Relaxed crystal structures

CrPSe2S2 (C2/m), relaxed in r2SCAN+rVV10:
{"group": "C2/m", "cell": {"a": 11.099, "b": 7.341, "c": 6.447, "beta": 91.85}, "sites": [["Cr", "4g", 0, 0.2468, 0], ["P", "4i", 0.2056, 0, 0.8374], ["Se", "8j", 0.1331, 0.2459, 0.6927], ["S", "4i", 0.1278, 0, 0.1295], ["S", "4i", 0.394, 0, 0.8208]]}

Zn2Cr5(PO4)6 (P-1), relaxed in r2SCAN+rVV10:
{"group": "P-1", "cell": {"a": 6.283, "b": 7.818, "c": 9.287, "alpha": 105.59, "beta": 107.17, "gamma": 102.09}, "sites": [["Zn", "2i", 0.2951, 0.8092, 0.3004], ["Cr", "1a", 0, 0, 0], ["Cr", "2i", 0.0434, 0.7108, 0.521], ["Cr", "2i", 0.3795, 0.4557, 0.1065], ["P", "2i", 0.0994, 0.6001, 0.8357], ["P", "2i", 0.2208, 0.1473, 0.7622], ["P", "2i", 0.401, 0.237, 0.371], ["O", "2i", 0.0143, 0.1909, 0.655], ["O", "2i", 0.0775, 0.5521, 0.657], ["O", "2i", 0.1304, 0.7998, 0.9195], ["O", "2i", 0.1184, 0.5295, 0.157], ["O", "2i", 0.2035, 0.9453, 0.6961], ["O", "2i", 0.2153, 0.1975, 0.9357], ["O", "2i", 0.2535, 0.2941, 0.4668], ["O", "2i", 0.289, 0.033, 0.2537], ["O", "2i", 0.3166, 0.5451, 0.9199], ["O", "2i", 0.3577, 0.7408, 0.5008], ["O", "2i", 0.4438, 0.3614, 0.2755], ["O", "2i", 0.4545, 0.2709, 0.7687]]}

LiCr(PO4)F (P-1), relaxed in r2SCAN+rVV10:
{"group": "P-1", "cell": {"a": 5.099, "b": 5.254, "c": 7.079, "alpha": 106.91, "beta": 108.22, "gamma": 98.54}, "sites": [["Li", "2i", 0.2709, 0.6177, 0.1963], ["Cr", "1a", 0, 0, 0], ["Cr", "1b", 0, 0, 0.5], ["P", "2i", 0.3213, 0.6422, 0.7613], ["O", "2i", 0.1111, 0.6606, 0.8812], ["O", "2i", 0.2554, 0.7862, 0.6009], ["O", "2i", 0.3113, 0.3381, 0.6557], ["O", "2i", 0.3707, 0.2378, 0.073], ["F", "2i", 0.1301, 0.9368, 0.2648]]}

Co3Cr4(PO4)6 (P-1), relaxed in r2SCAN+rVV10:
{"group": "P-1", "cell": {"a": 6.275, "b": 7.823, "c": 9.232, "alpha": 105.27, "beta": 108.2, "gamma": 101.95}, "sites": [["Co", "1a", 0, 0, 0], ["Co", "2i", 0.3002, 0.8155, 0.2964], ["Cr", "2i", 0.0507, 0.7153, 0.5224], ["Cr", "2i", 0.381, 0.4593, 0.1089], ["P", "2i", 0.0951, 0.5964, 0.834], ["P", "2i", 0.2198, 0.1448, 0.766], ["P", "2i", 0.39, 0.2354, 0.3671], ["O", "2i", 0.0066, 0.1821, 0.6538], ["O", "2i", 0.0715, 0.5482, 0.654], ["O", "2i", 0.1215, 0.7937, 0.9187], ["O", "2i", 0.1211, 0.5368, 0.16], ["O", "2i", 0.2098, 0.9444, 0.7042], ["O", "2i", 0.221, 0.1996, 0.9414], ["O", "2i", 0.246, 0.2864, 0.4661], ["O", "2i", 0.2654, 0.0366, 0.2361], ["O", "2i", 0.3164, 0.5426, 0.9184], ["O", "2i", 0.3706, 0.7591, 0.5071], ["O", "2i", 0.4463, 0.3724, 0.2848], ["O", "2i", 0.452, 0.2673, 0.7692]]}

CrO(PO4) (P4/n), relaxed in r2SCAN+rVV10:
{"group": "P4/n", "origin": 2, "cell": {"a": 5.863, "c": 4.433}, "sites": [["Cr", "2c", 0.25, 0.25, 0.3001], ["P", "2a", 0.25, 0.75, 0], ["O", "2c", 0.25, 0.25, 0.6476], ["O", "8g", 0.0497, 0.6805, 0.7979]]}

CrO(PO4) (Pnma), relaxed in r2SCAN+rVV10:
{"group": "Pnma", "cell": {"a": 7.756, "b": 6.003, "c": 6.925}, "sites": [["Cr", "4c", 0.1818, 0.25, 0.222], ["P", "4c", 0.882, 0.25, 0.8807], ["O", "4c", 0.7244, 0.25, 0.0137], ["O", "4c", 0.051, 0.25, -0.0055], ["O", "8d", 0.1249, 0.5483, 0.256], ["O", "4c", 0.3668, 0.25, 0.1426]]}

Li2Cr2(PO4)3 (P-1), relaxed in r2SCAN+rVV10:
{"group": "P-1", "cell": {"a": 8.153, "b": 8.207, "c": 8.711, "alpha": 61.6, "beta": 62.21, "gamma": 60.52}, "sites": [["Li", "2i", 0.0831, 0.2398, 0.3548], ["Li", "2i", 0.329, 0.5704, 0.3577], ["Cr", "2i", 0.146, 0.647, 0.0708], ["Cr", "2i", 0.3524, 0.8534, 0.4448], ["P", "2i", 0.0326, 0.9622, 0.2534], ["P", "2i", 0.2482, 0.4652, 0.7517], ["P", "2i", 0.4714, 0.2467, 0.2449], ["O", "2i", -0.0135, 0.1139, 0.0799], ["O", "2i", 0.1045, 0.3795, 0.7788], ["O", "2i", 0.1254, 0.7516, 0.2428], ["O", "2i", 0.1547, 0.0365, 0.5785], ["O", "2i", 0.1797, 0.9997, 0.2871], ["O", "2i", 0.2019, 0.5057, 0.923], ["O", "2i", 0.2092, 0.6623, 0.5876], ["O", "2i", 0.2587, 0.385, 0.2389], ["O", "2i", 0.3859, 0.6928, 0.9452], ["O", "2i", 0.4643, 0.3316, 0.6982], ["O", "2i", 0.4997, 0.2921, 0.3832], ["O", "2i", 0.4964, 0.0322, 0.3022]]}
